Relaxed structures: P63/mmc Na3P(10-11) on Cmce KO(110)

2 cells of Na3P(10-11) on 3 of KO(110), with [1-210] along [1-10]; the film is strained by −0.8% and −2.0% in the plane and +1.2% along its normal. The learned potential PET-MAD placed the film on the substrate, for up to three pairs of terminations. DFT then relaxed up to 6 Å on each side of the interface, with the rest of the substrate held and the rest of the film rigid, and the same atoms of each slab alone.

The interface (48 K, 72 Na, 48 O and 24 P atoms), relaxed in r2SCAN+rVV10:
192
Lattice="4.8002 0 0 0 19.2705 0 0 0 56" pbc="T T F"
K 3.702 5.008 7.443
K 3.702 11.432 7.443
K 3.702 17.855 7.443
O 1.308 5.947 7.601
O 1.308 12.371 7.601
O 1.308 18.794 7.601
K 4.712 1.607 8.288
K 4.712 8.031 8.288
K 4.712 14.454 8.288
O 2.223 0.432 8.386
O 2.223 6.856 8.386
O 2.223 13.279 8.386
O 3.852 3.647 9.792
O 3.852 10.071 9.792
O 3.852 16.494 9.792
K 1.427 4.822 9.909
K 1.427 11.245 9.909
K 1.427 17.669 9.909
K 2.344 1.616 10.727
O 4.712 2.761 10.664
K 2.344 8.04 10.727
O 4.712 9.185 10.664
K 2.344 14.463 10.727
O 4.712 15.608 10.664
K 3.911 4.818 12.245
K 3.911 11.241 12.245
K 3.911 17.665 12.245
O 1.521 5.98 12.255
O 1.521 12.404 12.255
O 1.521 18.827 12.255
O 2.404 0.443 13.106
K 0.014 1.606 13.116
O 2.404 6.867 13.106
K 0.014 8.029 13.116
O 2.404 13.29 13.106
K 0.014 14.453 13.116
K 1.599 4.818 14.643
K 1.599 11.241 14.643
K 1.599 17.665 14.643
O 4.009 3.655 14.653
O 4.009 10.079 14.653
O 4.009 16.502 14.653
K 2.502 1.606 15.514
O 0.092 2.768 15.505
K 2.502 8.029 15.514
O 0.092 9.192 15.505
K 2.502 14.453 15.514
O 0.092 15.615 15.505
K 4.086 4.818 17.042
K 4.086 11.241 17.042
K 4.086 17.665 17.042
O 1.696 5.98 17.051
O 1.696 12.404 17.051
O 1.696 18.827 17.051
O 2.579 0.443 17.903
K 0.189 1.606 17.913
O 2.579 6.867 17.903
K 0.189 8.029 17.913
O 2.579 13.29 17.903
K 0.189 14.453 17.913
O 4.184 3.655 19.45
K 1.774 4.818 19.44
O 4.184 10.079 19.45
K 1.774 11.241 19.44
O 4.184 16.502 19.45
K 1.774 17.665 19.44
K 2.673 1.597 20.304
O 0.249 2.761 20.298
K 2.694 8.005 20.275
O 0.285 9.205 20.266
K 2.683 14.466 20.314
O 0.259 15.615 20.295
O 1.829 5.976 21.844
K 4.364 11.288 21.774
O 1.949 12.416 21.862
K 4.22 17.621 21.871
O 1.873 18.776 21.88
K 4.096 4.669 21.998
K 0.344 7.992 22.523
K 0.399 1.516 22.637
O 2.755 0.406 22.705
O 2.716 6.881 22.661
O 2.798 13.292 22.74
K 0.403 14.49 22.701
O 4.627 10.039 24.139
K 2.242 11.097 24.115
O 4.654 3.311 24.255
O 4.25 16.532 24.334
K 1.431 5.322 24.361
K 1.739 17.83 24.395
O 0.699 9.042 24.856
K 3.082 8.11 25.042
O 3.74 4.177 25.072
K 2.862 14.552 25.116
O 0.439 15.649 25.057
K 3.042 1.528 25.174
Na 0.25 10.789 26.284
Na 0.547 3.171 26.449
Na 4.005 17.402 26.564
Na 3.313 5.064 27.089
Na 0.69 8.231 27.228
Na 0.629 14.778 27.204
P 0.748 0.495 27.337
P 2.901 10.074 27.83
P 0.89 5.618 28.356
P 3.066 15.347 28.444
Na 3.155 0.831 28.703
Na 0.998 17.359 28.936
Na 3.082 7.575 29.163
Na 0.568 10.611 29.244
Na 2.979 12.668 29.279
Na 0.808 2.894 29.505
Na 3.177 4.816 30.252
Na 0.674 14.578 30.335
Na 0.714 0.423 31.009
Na 0.743 6.765 30.991
Na 3.053 10.158 31.049
Na 3.158 16.5 30.967
P 3.14 2.261 31.462
P 0.717 11.972 31.631
P 3.136 7.485 32.26
P 0.736 17.12 32.26
Na 0.733 2.947 32.856
Na 0.735 9.403 32.86
Na 3.133 12.583 32.856
Na 3.135 19.039 32.86
Na 3.134 4.888 33.504
Na 0.734 14.523 33.504
Na 0.734 6.766 34.165
Na 3.134 16.402 34.165
Na 3.133 2.252 34.806
Na 3.135 8.7 34.816
Na 0.733 11.887 34.806
Na 0.735 18.335 34.816
P 0.733 4.172 35.411
P 3.133 13.807 35.411
P 0.736 9.325 36.121
P 3.136 18.96 36.121
Na 0.735 1.608 36.721
Na 3.133 4.787 36.717
Na 3.135 11.243 36.721
Na 0.733 14.422 36.717
Na 0.734 6.727 37.365
Na 3.134 16.363 37.365
Na 3.134 8.606 38.026
Na 0.734 18.241 38.026
Na 3.135 0.904 38.677
Na 0.733 4.091 38.667
Na 0.735 10.539 38.677
Na 3.133 13.727 38.667
P 3.133 6.011 39.272
P 0.733 15.646 39.272
P 0.736 1.529 39.982
P 3.136 11.164 39.982
Na 3.135 3.447 40.583
Na 0.733 6.626 40.579
Na 0.735 13.082 40.583
Na 3.133 16.262 40.579
Na 3.134 8.567 41.227
Na 0.734 18.202 41.227
Na 3.134 0.81 41.887
Na 0.734 10.445 41.887
Na 0.735 2.743 42.538
Na 3.133 5.931 42.529
Na 3.135 12.378 42.538
Na 0.733 15.566 42.529
P 0.733 7.851 43.134
P 3.133 17.486 43.134
P 3.135 3.325 43.785
P 0.735 12.961 43.785
Na 0.736 5.282 44.414
Na 3.133 8.553 44.411
Na 3.136 14.918 44.414
Na 0.733 18.189 44.411
Na 3.135 0.85 45.235
Na 0.735 10.486 45.235
Na 0.734 2.684 45.586
Na 3.134 12.319 45.586
Na 0.729 7.715 46.184
Na 3.129 17.35 46.184
Na 3.138 4.486 46.384
Na 0.738 14.122 46.384
P 0.736 0.163 47.068
P 3.136 9.799 47.068
P 0.737 5.301 47.479
P 3.137 14.936 47.479
Na 3.135 6.694 48.331
Na 0.735 16.329 48.331
Na 0.736 9.621 48.481
Na 3.136 19.256 48.481
Na 0.743 2.803 48.607
Na 3.143 12.438 48.607

The strained slab of P63/mmc Na3P(10-11) alone (72 Na and 24 P atoms), relaxed in r2SCAN+rVV10:
96
Lattice="4.8002 0 0 0 19.2705 0 0 0 35.84" pbc="T T F"
Na 0.731 2.919 7.006
Na 3.132 12.554 7.009
Na 3.127 5.715 7.138
Na 0.726 15.359 7.132
Na 0.729 8.666 7.275
Na 3.128 18.301 7.273
P 0.728 0.422 8.139
P 3.127 10.057 8.14
P 0.726 5.552 8.549
P 3.127 15.191 8.545
Na 3.13 1.225 9.242
Na 0.728 10.86 9.242
Na 3.134 7.636 9.43
Na 0.735 17.27 9.425
Na 0.725 3.028 10.028
Na 3.125 12.666 10.033
Na 3.124 4.862 10.383
Na 0.724 14.5 10.378
Na 0.726 0.432 11.205
Na 0.729 6.787 11.213
Na 3.124 10.067 11.202
Na 3.13 16.427 11.21
P 3.125 2.393 11.835
P 0.725 12.03 11.834
P 3.129 7.502 12.486
P 0.729 17.137 12.486
Na 0.726 2.964 13.082
Na 0.728 9.42 13.086
Na 3.126 12.599 13.082
Na 3.128 19.055 13.086
Na 3.127 4.904 13.73
Na 0.727 14.54 13.73
Na 0.727 6.783 14.391
Na 3.127 16.418 14.391
Na 3.126 2.268 15.032
Na 3.129 8.716 15.042
Na 0.726 11.904 15.032
Na 0.729 18.351 15.042
P 0.726 4.188 15.637
P 3.127 13.823 15.637
P 0.729 9.341 16.348
P 3.129 18.976 16.348
Na 0.728 1.624 16.948
Na 3.126 4.803 16.944
Na 3.128 11.259 16.948
Na 0.726 14.439 16.944
Na 0.727 6.744 17.592
Na 3.127 16.379 17.592
Na 3.127 8.622 18.252
Na 0.727 18.258 18.252
Na 3.129 0.92 18.904
Na 0.726 4.108 18.894
Na 0.729 10.556 18.904
Na 3.126 13.743 18.894
P 3.127 6.028 19.499
P 0.726 15.663 19.499
P 0.729 1.545 20.209
P 3.129 11.181 20.209
Na 3.128 3.463 20.809
Na 0.726 6.643 20.805
Na 0.728 13.099 20.809
Na 3.126 16.278 20.805
Na 3.127 8.583 21.453
Na 0.727 18.218 21.453
Na 3.127 0.827 22.114
Na 0.727 10.462 22.114
Na 0.729 2.76 22.765
Na 3.126 5.947 22.755
Na 3.129 12.395 22.765
Na 0.726 15.582 22.755
P 0.726 7.867 23.36
P 3.127 17.502 23.36
P 3.128 3.342 24.011
P 0.728 12.977 24.011
Na 0.729 5.299 24.64
Na 3.126 8.57 24.637
Na 3.129 14.934 24.64
Na 0.726 18.205 24.637
Na 3.128 0.867 25.462
Na 0.728 10.502 25.462
Na 0.727 2.701 25.812
Na 3.127 12.336 25.812
Na 0.722 7.731 26.41
Na 3.122 17.366 26.41
Na 3.131 4.503 26.611
Na 0.731 14.138 26.611
P 0.729 0.18 27.294
P 3.129 9.815 27.294
P 0.73 5.317 27.705
P 3.13 14.953 27.705
Na 3.128 6.71 28.557
Na 0.728 16.345 28.557
Na 3.129 0.003 28.707
Na 0.729 9.638 28.707
Na 0.736 2.819 28.834
Na 3.136 12.455 28.834

The interface (48 K, 72 Na, 48 O and 24 P atoms), relaxed in r2SCAN+rVV10:
192
Lattice="4.8002 0 0 0 19.2705 0 0 0 56" pbc="T T F"
K 3.702 5.008 7.197
K 3.702 11.432 7.197
K 3.702 17.855 7.197
O 1.308 5.947 7.355
O 1.308 12.371 7.355
O 1.308 18.794 7.355
K 4.712 1.607 8.042
K 4.712 8.031 8.042
K 4.712 14.454 8.042
O 2.223 0.432 8.14
O 2.223 6.856 8.14
O 2.223 13.279 8.14
O 3.852 3.647 9.546
O 3.852 10.071 9.546
O 3.852 16.494 9.546
K 1.427 4.822 9.663
K 1.427 11.245 9.663
K 1.427 17.669 9.663
O 4.712 2.761 10.419
O 4.712 9.185 10.419
O 4.712 15.608 10.419
K 2.344 1.616 10.481
K 2.344 8.04 10.481
K 2.344 14.463 10.481
K 3.911 4.818 11.999
O 1.521 5.98 12.009
K 3.911 11.241 11.999
O 1.521 12.404 12.009
K 3.911 17.665 11.999
O 1.521 18.827 12.009
O 2.404 0.443 12.861
K 0.014 1.606 12.87
O 2.404 6.867 12.861
K 0.014 8.029 12.87
O 2.404 13.29 12.861
K 0.014 14.453 12.87
O 4.009 3.655 14.407
K 1.599 4.818 14.398
O 4.009 10.079 14.407
K 1.599 11.241 14.398
O 4.009 16.502 14.407
K 1.599 17.665 14.398
K 2.502 1.606 15.269
O 0.092 2.768 15.259
K 2.502 8.029 15.269
O 0.092 9.192 15.259
K 2.502 14.453 15.269
O 0.092 15.615 15.259
K 4.086 4.818 16.796
O 1.696 5.98 16.806
K 4.086 11.241 16.796
O 1.696 12.404 16.806
K 4.086 17.665 16.796
O 1.696 18.827 16.806
O 2.579 0.443 17.658
K 0.189 1.606 17.667
O 2.579 6.867 17.658
K 0.189 8.029 17.667
O 2.579 13.29 17.658
K 0.189 14.453 17.667
O 4.184 3.655 19.204
K 1.774 4.818 19.195
O 4.184 10.079 19.204
K 1.774 11.241 19.195
O 4.184 16.502 19.204
K 1.774 17.665 19.195
K 2.687 1.591 20.029
O 0.278 2.769 20.017
O 0.28 9.195 20.024
K 2.7 8.042 20.059
K 2.666 14.438 20.074
O 0.236 15.615 20.078
K 4.377 4.856 21.505
O 1.985 5.94 21.558
K 4.241 11.182 21.632
O 1.828 18.85 21.638
O 1.875 12.383 21.665
K 4.107 17.55 21.758
K 0.343 1.619 22.31
O 2.72 0.495 22.442
O 2.828 6.822 22.436
K 0.424 7.969 22.353
K 0.366 14.373 22.446
O 2.735 13.274 22.524
K 2.211 4.727 23.835
O 4.591 3.678 23.895
O 4.385 9.933 23.944
K 1.88 11.193 24.087
O 4.643 16.227 24.11
K 1.417 18.254 24.148
O 0.565 9.017 24.624
O 0.652 2.711 24.659
K 3.045 1.79 24.838
K 2.899 14.543 24.927
O 3.725 17.117 24.911
K 2.934 8.06 24.967
Na 0.198 4.621 25.968
Na 0.492 16.203 26.331
Na 0.493 9.254 26.837
Na 3.281 18.157 26.91
Na 0.648 2.141 26.987
Na 3.125 11.933 27.172
P 0.682 13.654 27.438
P 2.822 4.047 27.551
P 0.845 18.842 28.158
P 2.929 9.365 28.297
Na 3.071 14.436 28.712
Na 3.009 1.58 28.918
Na 2.872 6.648 28.93
Na 0.479 4.607 28.989
Na 0.679 11.23 29.045
Na 0.711 16.291 29.492
Na 0.547 8.431 30.03
Na 3.079 18.179 30.138
Na 0.648 0.836 30.79
Na 0.638 13.687 30.782
Na 2.96 4.178 30.851
Na 3.021 10.362 30.881
P 3.045 15.61 31.35
P 0.611 5.94 31.436
P 3.029 1.492 32.093
P 0.629 11.128 32.093
Na 0.629 3.411 32.694
Na 3.026 6.59 32.69
Na 3.029 13.046 32.694
Na 0.626 16.225 32.69
Na 0.628 8.53 33.338
Na 3.028 18.166 33.338
Na 0.627 0.774 33.998
Na 3.027 10.409 33.998
Na 3.029 2.707 34.65
Na 0.626 5.894 34.64
Na 0.629 12.342 34.65
Na 3.026 15.53 34.64
P 3.027 7.814 35.245
P 0.627 17.45 35.245
P 0.629 3.332 35.955
P 3.029 12.967 35.955
Na 3.029 5.25 36.555
Na 0.626 8.429 36.551
Na 0.629 14.885 36.555
Na 3.026 18.065 36.551
Na 0.628 0.735 37.199
Na 3.028 10.37 37.199
Na 3.027 2.613 37.86
Na 0.627 12.248 37.86
Na 0.629 4.546 38.511
Na 3.026 7.734 38.501
Na 3.029 14.182 38.511
Na 0.626 17.369 38.501
P 3.027 0.018 39.106
P 0.627 9.654 39.106
P 3.029 5.171 39.816
P 0.629 14.806 39.816
Na 0.626 0.633 40.412
Na 0.629 7.089 40.417
Na 3.026 10.269 40.412
Na 3.029 16.725 40.417
Na 3.028 2.574 41.06
Na 0.628 12.209 41.06
Na 0.627 4.452 41.721
Na 3.027 14.088 41.721
Na 3.029 6.386 42.372
Na 0.626 9.573 42.362
Na 0.629 16.021 42.372
Na 3.026 19.209 42.362
P 0.627 1.858 42.967
P 3.027 11.493 42.967
P 0.629 7.075 43.629
P 3.029 16.71 43.629
Na 3.029 8.819 44.1
Na 0.629 18.454 44.1
Na 3.027 2.637 44.163
Na 0.627 12.273 44.163
Na 0.631 4.59 44.975
Na 3.031 14.225 44.975
Na 0.631 8.664 45.981
Na 3.031 18.299 45.981
Na 0.628 1.799 46.059
Na 3.028 6.449 46.087
Na 3.028 11.434 46.059
Na 0.628 16.084 46.087
P 3.024 3.706 46.769
P 0.624 13.341 46.769
P 3.028 8.976 47.595
P 0.628 18.611 47.595
Na 3.033 1.266 48.186
Na 0.626 4.126 48.16
Na 0.632 10.902 48.186
Na 3.026 13.761 48.16
Na 0.629 7.929 48.858
Na 3.029 17.565 48.858

The strained slab of P63/mmc Na3P(10-11) alone (72 Na and 24 P atoms), relaxed in r2SCAN+rVV10:
96
Lattice="4.8002 0 0 0 19.2705 0 0 0 35.84" pbc="T T F"
Na 0.628 5.087 6.603
Na 3.029 14.725 6.591
Na 0.633 2.112 7.254
Na 0.63 8.882 7.295
Na 3.034 11.747 7.258
Na 3.032 18.521 7.295
P 3.028 4.041 7.859
P 0.628 13.678 7.854
P 3.029 9.313 8.685
P 0.632 18.948 8.684
Na 3.035 1.581 9.389
Na 3.031 6.564 9.371
Na 0.632 11.217 9.387
Na 0.634 16.199 9.368
Na 0.63 4.343 9.476
Na 3.031 13.983 9.472
Na 0.633 8.43 10.477
Na 3.033 18.062 10.476
Na 0.633 0.733 11.289
Na 3.032 4.194 11.346
Na 3.032 10.374 11.288
Na 0.632 13.822 11.343
P 0.63 5.94 11.82
P 3.029 15.574 11.819
P 3.033 1.522 12.485
P 0.632 11.157 12.485
Na 0.632 3.44 13.085
Na 3.03 6.619 13.081
Na 3.032 13.075 13.085
Na 0.63 16.255 13.081
Na 0.631 8.56 13.729
Na 3.031 18.195 13.729
Na 0.63 0.803 14.39
Na 3.03 10.438 14.39
Na 3.032 2.736 15.041
Na 0.629 5.924 15.031
Na 0.632 12.371 15.041
Na 3.03 15.559 15.031
P 3.03 7.844 15.636
P 0.63 17.479 15.636
P 0.632 3.361 16.346
P 3.033 12.996 16.346
Na 3.032 5.279 16.946
Na 0.63 8.459 16.942
Na 0.632 14.915 16.946
Na 3.03 18.094 16.942
Na 0.631 0.764 17.59
Na 3.031 10.399 17.59
Na 3.03 2.643 18.251
Na 0.63 12.278 18.251
Na 0.632 4.576 18.902
Na 3.03 7.763 18.892
Na 3.032 14.211 18.902
Na 0.629 17.398 18.892
P 3.03 0.048 19.497
P 0.63 9.683 19.497
P 3.033 5.201 20.207
P 0.632 14.836 20.207
Na 0.63 0.663 20.804
Na 0.632 7.119 20.808
Na 3.03 10.298 20.804
Na 3.032 16.754 20.808
Na 3.031 2.603 21.452
Na 0.631 12.239 21.452
Na 0.63 4.482 22.112
Na 3.03 14.117 22.112
Na 3.032 6.415 22.764
Na 0.629 9.603 22.754
Na 0.632 16.05 22.764
Na 3.03 19.238 22.754
P 0.63 1.887 23.359
P 3.03 11.522 23.359
P 0.632 7.105 24.021
P 3.032 16.74 24.021
Na 3.032 8.848 24.491
Na 0.632 18.483 24.491
Na 3.03 2.667 24.554
Na 0.63 12.302 24.554
Na 0.634 4.619 25.366
Na 3.034 14.254 25.366
Na 0.634 8.693 26.372
Na 3.034 18.328 26.372
Na 0.631 1.828 26.451
Na 3.031 6.478 26.478
Na 3.031 11.463 26.451
Na 0.631 16.113 26.478
P 3.027 3.735 27.16
P 0.627 13.37 27.16
P 3.031 9.005 27.986
P 0.631 18.64 27.986
Na 3.036 1.296 28.577
Na 0.629 4.156 28.551
Na 0.636 10.931 28.577
Na 3.029 13.791 28.551
Na 0.632 7.959 29.249
Na 3.032 17.594 29.249
